Relaxed structures: I-42d CuAlS2(110) on F-43m BN(110)

1 cell of CuAlS2(110) on 4 of BN(110), with [1-1-1] along [1-1-1]; the film is strained by −2.2% and −3.2% in the plane and +2.3% along its normal. The learned potential PET-MAD placed the film on the substrate, for up to three pairs of terminations. DFT then relaxed up to 6 Å on each side of the interface, with the rest of the substrate held and the rest of the film rigid, and the same atoms of each slab alone.

The interface (10 Al, 44 B, 10 Cu, 44 N and 20 S atoms), relaxed in r2SCAN+rVV10:
128
Lattice="5.1061 3.6106 0 -5.1061 3.6106 0 0 0 46.08" pbc="T T F"
N -3.83 2.765 6.97
N -1.277 2.765 6.97
N 1.276 2.765 6.97
N 3.829 2.765 6.97
B -2.554 3.421 7.189
B 0 3.421 7.189
B 2.553 3.421 7.189
B -0.001 7.031 7.189
N 0 0.923 8.21
B -1.277 1.801 8.193
B 1.276 1.801 8.193
N -2.553 4.534 8.21
N 0 4.534 8.21
N 2.553 4.534 8.21
B -1.277 5.412 8.193
B 1.276 5.412 8.193
N -1.277 2.706 9.517
N 1.276 2.706 9.517
B -2.553 3.607 9.534
B 0 3.607 9.534
B 2.553 3.607 9.534
N -1.277 6.317 9.517
N 1.276 6.317 9.517
B 0 7.217 9.534
N 0 0.903 10.786
B -1.277 1.805 10.786
B 1.276 1.805 10.786
N -2.553 4.513 10.786
N 0 4.513 10.786
N 2.553 4.513 10.786
B -1.276 5.416 10.786
B 1.277 5.416 10.786
B 0 0 12.062
N -3.83 2.708 12.062
N -1.277 2.708 12.062
N 1.276 2.708 12.062
N 3.83 2.708 12.062
B -2.553 3.611 12.062
B 0 3.611 12.062
B 2.553 3.611 12.062
N 0 0.903 13.339
B -1.277 1.805 13.339
B 1.276 1.805 13.339
N -2.553 4.513 13.339
N 0 4.513 13.339
N 2.553 4.513 13.339
B -1.276 5.416 13.339
B 1.277 5.416 13.339
B 0 0 14.615
N -3.83 2.708 14.615
N -1.277 2.708 14.615
N 1.276 2.708 14.615
N 3.83 2.708 14.615
B -2.553 3.611 14.615
B 0 3.611 14.615
B 2.553 3.611 14.615
N 0 0.903 15.892
B -1.277 1.805 15.892
B 1.276 1.805 15.892
N -2.553 4.513 15.892
N 0 4.513 15.892
N 2.553 4.513 15.892
B -1.276 5.416 15.892
B 1.277 5.416 15.892
B -2.549 3.597 17.146
B 2.551 3.6 17.145
N -1.269 2.702 17.163
N 1.273 2.705 17.157
B -5.1 3.607 17.176
B 0 3.61 17.172
N -1.274 6.315 17.175
N 1.279 6.315 17.152
N 2.56 4.525 18.445
N 0.006 0.911 18.474
B -1.262 1.787 18.47
B 1.272 1.801 18.482
N -2.554 4.524 18.463
N -0.002 4.531 18.487
B -1.275 5.397 18.473
B 1.272 5.417 18.474
B -2.567 3.405 19.468
B 2.521 3.451 19.463
N -3.811 2.729 19.668
N -1.294 2.743 19.681
N 3.797 2.748 19.737
N 1.299 2.752 19.695
B 0.018 3.504 19.656
B 0.058 7.169 19.715
S 0.019 0.68 21.602
Al -1.228 6.1 21.64
Cu -1.489 2.29 21.686
S -0.093 4.211 21.707
S 2.544 2.399 23.444
Cu -3.908 4.211 23.521
Al 1.229 4.174 23.515
S -2.624 2.387 23.563
S -0.029 0.594 25.432
Al -1.35 2.386 25.411
S -0.03 4.181 25.379
Cu -1.383 5.999 25.401
S -2.578 2.403 27.289
S 2.518 2.379 27.343
Al -3.907 4.194 27.315
Cu 1.171 4.2 27.309
S -0.035 0.574 29.195
Cu -1.383 2.396 29.228
S -0.024 4.208 29.248
Al -1.353 5.998 29.222
S 2.528 2.403 31.108
Cu -3.935 4.2 31.127
Al 1.2 4.194 31.134
S -2.588 2.379 31.162
Al -1.353 2.388 33.041
S -0.035 4.184 33.014
Cu -1.382 6.007 33.047
S -0.024 0.597 33.067
S -2.581 2.415 34.949
Al -3.908 4.218 34.945
Cu 1.176 4.193 34.947
S 2.542 2.383 34.966
S -0.107 0.627 36.767
S -0.057 4.129 36.862
Al -1.323 5.964 36.868
Cu -1.627 2.364 37.086
Cu -3.525 4.121 38.165
Al 1.69 4.357 38.227
S 2.611 2.43 38.76
S -2.543 2.45 39.169

The strained slab of I-42d CuAlS2(110) alone (10 Al, 10 Cu and 20 S atoms), relaxed in r2SCAN+rVV10:
40
Lattice="5.1061 3.6106 0 -5.1061 3.6106 0 0 0 32" pbc="T T F"
S 0.027 0.649 6.983
S 0.063 4.236 7.404
Al -0.864 6.168 7.929
Cu -0.979 2.311 7.982
Cu -4.16 4.186 9.068
S 2.501 2.329 9.304
Al 1.231 4.164 9.3
S -2.651 2.434 9.406
S -0.017 0.615 11.225
Al -1.347 2.415 11.236
S -0.002 4.192 11.202
Cu -1.37 6.004 11.227
S -2.572 2.407 13.111
Al -3.9 4.198 13.137
Cu 1.177 4.204 13.13
S 2.525 2.383 13.165
S -0.029 0.578 15.017
Cu -1.376 2.401 15.05
Al -1.346 6.003 15.044
S -0.018 4.212 15.07
S 2.534 2.407 16.93
Cu -3.929 4.204 16.949
S -2.581 2.383 16.983
Al 1.206 4.198 16.956
S -0.029 4.189 18.836
S -0.018 0.602 18.889
Al -1.346 2.392 18.863
Cu -1.376 6.011 18.868
S -2.575 2.419 20.771
S 2.549 2.387 20.787
Al -3.902 4.222 20.767
Cu 1.182 4.198 20.769
S -0.1 0.631 22.589
S -0.051 4.133 22.684
Al -1.317 5.968 22.69
Cu -1.621 2.368 22.907
Cu -3.519 4.126 23.987
Al 1.696 4.361 24.049
S 2.617 2.434 24.582
S -2.536 2.454 24.99
